Relaxed structures: Fm-3m KI(100) on P4/mmm K2PdCl4(001)

2 cells of KI(100) on 1 of K2PdCl4(001), with [010] along [100]; the film is strained by −0.1% and −0.1% in the plane and +0.3% along its normal. The learned potential PET-MAD placed the film on the substrate, for up to three pairs of terminations. DFT then relaxed up to 6 Å on each side of the interface, with the rest of the substrate held and the rest of the film rigid, and the same atoms of each slab alone.

The interface (20 Cl, 12 I, 22 K and 5 Pd atoms), relaxed in r2SCAN+rVV10:
59
Lattice="7.0043 0 0 0 7.0043 0 0 0 53.76" pbc="T T F"
K 0.012 3.504 7.088
Cl 1.639 1.634 8.792
Cl 5.358 1.631 8.771
Cl 1.641 5.364 8.799
Cl 5.36 5.363 8.786
Pd 7.002 7.001 8.828
K 3.504 0.002 10.752
K 7.001 3.503 10.858
Pd 0 0 12.825
Cl 1.637 1.637 12.825
Cl 5.367 1.637 12.825
Cl 1.637 5.367 12.825
Cl 5.367 5.367 12.825
K 3.502 0 14.83
K 0 3.502 14.83
Pd 0 0 16.836
Cl 1.637 1.637 16.836
Cl 5.367 1.637 16.836
Cl 1.637 5.367 16.836
Cl 5.367 5.367 16.836
K 3.502 0 18.841
K 0 3.502 18.841
Pd 0 0 20.847
Cl 1.637 1.637 20.847
Cl 5.367 1.637 20.847
Cl 1.637 5.367 20.847
Cl 5.367 5.367 20.847
K 3.446 0.051 22.833
K 0.039 3.461 22.87
Cl 5.351 5.358 24.694
Pd 6.958 0.027 24.848
Cl 5.325 1.679 24.834
Cl 1.569 5.377 24.841
Cl 1.568 1.667 25.084
K 3.592 6.825 26.604
K 6.606 3.749 27.199
I 5.925 0.73 28.925
I 2.635 4.419 28.879
K 2.309 1.017 29.53
K 5.924 0.828 32.614
I 5.979 4.33 32.602
K 2.478 4.386 32.601
I 2.429 0.875 32.784
K 2.443 0.848 36.163
I 5.946 0.848 36.163
I 2.443 4.35 36.163
K 5.946 4.35 36.163
I 2.443 0.848 39.679
K 5.946 0.848 39.679
K 2.443 4.35 39.679
I 5.946 4.35 39.679
K 2.451 0.853 43.194
I 5.951 0.855 43.168
I 2.449 4.357 43.168
K 5.953 4.356 43.194
K 5.949 0.853 46.642
K 2.446 4.355 46.642
I 2.445 0.856 46.705
I 5.947 4.358 46.705

The strained slab of Fm-3m KI(100) alone (12 I and 12 K atoms), relaxed in r2SCAN+rVV10:
24
Lattice="7.0043 0 0 0 7.0043 0 0 0 30.72" pbc="T T F"
K 2.422 0.851 6.64
I 5.923 0.854 6.576
I 2.421 4.356 6.576
K 5.925 4.353 6.64
I 2.421 0.849 10.113
K 5.924 0.847 10.087
K 2.422 4.349 10.087
I 5.923 4.351 10.113
K 2.42 0.845 13.601
I 5.922 0.845 13.601
I 2.42 4.347 13.601
K 5.922 4.347 13.601
I 2.42 0.845 17.118
K 5.922 0.845 17.118
K 2.42 4.347 17.118
I 5.922 4.347 17.118
K 2.427 0.851 20.633
I 5.927 0.852 20.607
I 2.425 4.354 20.607
K 5.929 4.353 20.633
I 2.421 0.853 24.144
K 5.925 0.85 24.08
K 2.423 4.353 24.08
I 5.923 4.355 24.144
